Relaxed crystal structures

RbIrF6 (R-3m), relaxed in r2SCAN:
{"group": "R-3m", "cell": {"a": 7.749, "c": 7.55}, "sites": [["Rb", "3a", 0, 0, 0], ["Ir", "3b", 0, 0, 0.5], ["F", "18h", 0.1144, 0.8856, 0.6459]]}

RbRuF6 (R-3m), relaxed in r2SCAN:
{"group": "R-3m", "cell": {"a": 7.711, "c": 7.565}, "sites": [["Rb", "3a", 0, 0, 0], ["Ru", "3b", 0, 0, 0.5], ["F", "18h", 0.113, 0.887, 0.6456]]}

FeIrF6 (R-3), relaxed in r2SCAN:
{"group": "R-3", "cell": {"a": 4.995, "c": 13.716}, "sites": [["Fe", "3a", 0, 0, 0], ["Ir", "3b", 0, 0, 0.5], ["F", "18f", 0.306, 0.3298, 0.0819]]}

Rb2AgF4 (Cmce), relaxed in r2SCAN:
{"group": "Cmce", "cell": {"a": 13.563, "b": 6.302, "c": 6.302}, "sites": [["Ag", "4a", 0, 0, 0], ["Rb", "8d", 0.3595, 0, 0], ["F", "8d", 0.1578, 0, 0], ["F", "8f", 0, 0.2352, 0.2352]]}

Rb2Ag2F5 (P4/mmm), relaxed in r2SCAN:
{"group": "P4/mmm", "cell": {"a": 6.325, "c": 4.191}, "sites": [["Rb", "2e", 0, 0.5, 0.5], ["Ag", "1a", 0, 0, 0], ["Ag", "1c", 0.5, 0.5, 0], ["F", "1b", 0, 0, 0.5], ["F", "4j", 0.2584, 0.2584, 0]]}

RbPdF3 (Pm-3m), relaxed in r2SCAN:
{"group": "Pm-3m", "cell": {"a": 4.299}, "sites": [["Rb", "1a", 0, 0, 0], ["Pd", "1b", 0.5, 0.5, 0.5], ["F", "3c", 0, 0.5, 0.5]]}

RbNiF4 (I4/mcm), relaxed in r2SCAN:
{"group": "I4/mcm", "cell": {"a": 5.24, "c": 12.259}, "sites": [["Rb", "4b", 0, 0.5, 0.25], ["Ni", "4c", 0, 0, 0], ["F", "8f", 0, 0, 0.1462], ["F", "8h", 0.1885, 0.6885, 0]]}

AuIrF6 (P-1), relaxed in r2SCAN:
{"group": "P-1", "cell": {"a": 4.969, "b": 5.053, "c": 5.491, "alpha": 93.1, "beta": 106.79, "gamma": 117.78}, "sites": [["Au", "1a", 0, 0, 0], ["Ir", "1g", 0, 0.5, 0.5], ["F", "2i", 0.1356, 0.2559, 0.7029], ["F", "2i", 0.1946, 0.4383, 0.2526], ["F", "2i", 0.3877, 0.86, 0.7159]]}

AgIrF6 (P-1), relaxed in r2SCAN:
{"group": "P-1", "cell": {"a": 5.182, "b": 5.095, "c": 5.815, "alpha": 90.36, "beta": 115.97, "gamma": 119.16}, "sites": [["Ag", "1a", 0, 0, 0], ["Ir", "1g", 0, 0.5, 0.5], ["F", "2i", 0.1652, 0.2786, 0.7216], ["F", "2i", 0.164, 0.4481, 0.2755], ["F", "2i", 0.4208, 0.877, 0.7177]]}

Rb2Pd3F12 (P-4), relaxed in r2SCAN:
{"group": "P-4", "cell": {"a": 5.814, "c": 8.304}, "sites": [["Pd", "1a", 0, 0, 0], ["Pd", "1b", 0, 0, 0.5], ["Pd", "1c", 0.5, 0.5, 0], ["Rb", "2g", 0, 0.5, 0.2808], ["F", "2e", 0, 0, 0.2627], ["F", "2f", 0.5, 0.5, 0.2285], ["F", "4h", 0.2928, 0.2319, 0.0018], ["F", "4h", 0.2303, 0.231, 0.5]]}

RbHgF4 (Cmmm), relaxed in r2SCAN:
{"group": "Cmmm", "cell": {"a": 5.05, "b": 6.455, "c": 6.633}, "sites": [["Rb", "2a", 0, 0, 0], ["Hg", "2c", 0.5, 0, 0.5], ["F", "4j", 0, 0.1824, 0.5], ["F", "4l", 0, 0.5, 0.1896]]}

RbHgF4 (Cmmm), relaxed in HSE06:
{"group": "Cmmm", "cell": {"a": 5.172, "b": 6.541, "c": 6.703}, "sites": [["Rb", "2a", 0, 0, 0], ["Hg", "2c", 0.5, 0, 0.5], ["F", "4j", 0, 0.1901, 0.5], ["F", "4l", 0, 0.5, 0.1944]]}

Rb2HgF6 (I4/mmm), relaxed in r2SCAN:
{"group": "I4/mmm", "cell": {"a": 6.826, "c": 9.651}, "sites": [["Hg", "2a", 0, 0, 0], ["Rb", "4d", 0, 0.5, 0.25], ["F", "8i", 0.3024, 0, 0], ["F", "4e", 0, 0, 0.2168]]}

RbHgF4 (I41/amd), relaxed in r2SCAN:
{"group": "I4_1/amd", "origin": 1, "cell": {"a": 6.571, "c": 10.111}, "sites": [["Hg", "4a", 0, 0, 0], ["Rb", "4b", 0, 0, 0.5], ["F", "16h", 0, 0.3115, -0.0067]]}

RbHgF4 (I41/a), relaxed in r2SCAN:
{"group": "I4_1/a", "origin": 1, "cell": {"a": 6.409, "c": 9.981}, "sites": [["Hg", "4a", 0, 0, 0], ["Rb", "4b", 0, 0, 0.5], ["F", "16f", 0.0924, 0.3071, 0.0007]]}

Rb2CuF6 (I4/mmm), relaxed in r2SCAN:
{"group": "I4/mmm", "cell": {"a": 5.837, "c": 8.813}, "sites": [["Cu", "2a", 0, 0, 0], ["Rb", "4d", 0, 0.5, 0.25], ["F", "8h", 0.2156, 0.2156, 0], ["F", "4e", 0, 0, 0.2171]]}
